Zr3TiNb2Sn2Pb (Amm2)

This crystal was modelled from Zr3Ti3Sn2Si (P-62m; itself a constructed crystal) by replacing Si by Pb, then replacing 66.7% of the Ti by Nb in an ordered pattern.

We optimised the atoms and lattice with plane-wave r2SCAN in our DFT code, keeping the symmetry. We then ran the hybrid HSE03+SOC (our DFT code) on the result. For comparison we relaxed it with the hybrid HSE06 (our DFT code) and PBEsol (our DFT code).

Computing times, on virtual CPUs of a shared AMD EPYC server
Method | k-points | One run
r2SCAN (our DFT code) | 5×5×8 | 93 s on 1 CPU
r2SCAN (VASP) | 5×5×8 | not given
PBEsol (our DFT code) | 5×5×8 | 76 s on 1 CPU
OFR2 (VASP) | 5×5×8 | not given
HSE03+SOC (our DFT code) | 5×5×8 | 4.4 min on 16 CPUs
HSE06 (our DFT code) | 5×5×8 | 98 s on 6 CPUs
One run is the wall time to compute the 9-atom cell from scratch, at fixed geometry with those k-points, plus any analysis of its bands, orbitals and charges, which differs between methods.

HSE06 tends to make a metal's bands too wide and its moments too large, so a GGA is often nearer to measurement. HSE03+SOC tends to make a metal's bands too wide and its moments too large, so a GGA is often nearer to measurement. HSE03 is the screened hybrid HSE with about the range that was first printed for it, which is shorter than HSE06's. The density of states is a broadened average over interpolated bands, and can be 20% or more from the value at the Fermi level itself.

The crystal is orthorhombic (Amm2). Its primitive cell in extended XYZ format, in Å:
9
Lattice="7.526 0 0 -3.763 6.5706 0 0 0 3.8971" pbc="T T T"
Pb 7.461 0 0
Ti 5.547 0 1.949
Nb 0.98 1.72 1.949
Nb 4.743 4.85 1.949
Zr 3.002 0 0
Zr 2.271 3.85 0
Zr -1.492 2.72 0
Sn 0.033 4.415 1.949
Sn 3.796 2.156 1.949

At 0 K, the machine-learned potential PET-OMat-S finds no imaginary vibration in a supercell of 18 atoms. Its r2SCAN energy of mixing from Zr3Ti3Sn2Pb and Zr3Nb3Sn2Pb in the P-62m structure is −17 meV/atom.

Property | r2SCAN | HSE06 | PBEsol | HSE03+SOC
Formation energy (eV/atom) | −0.284 | −0.297 | −0.266 | n/a
Volume per atom (Å³) | 21.41 | 21.16 | 20.82 | n/a
Density of states within 0.4 eV of E_F (states/eV per atom) | 0.87 | 0.64 | 0.93 | 0.74

It has no band gap in r2SCAN, and the states at the Fermi level are mainly Nb d, Ti d and Zr d. It has none in HSE03+SOC or HSE06 either.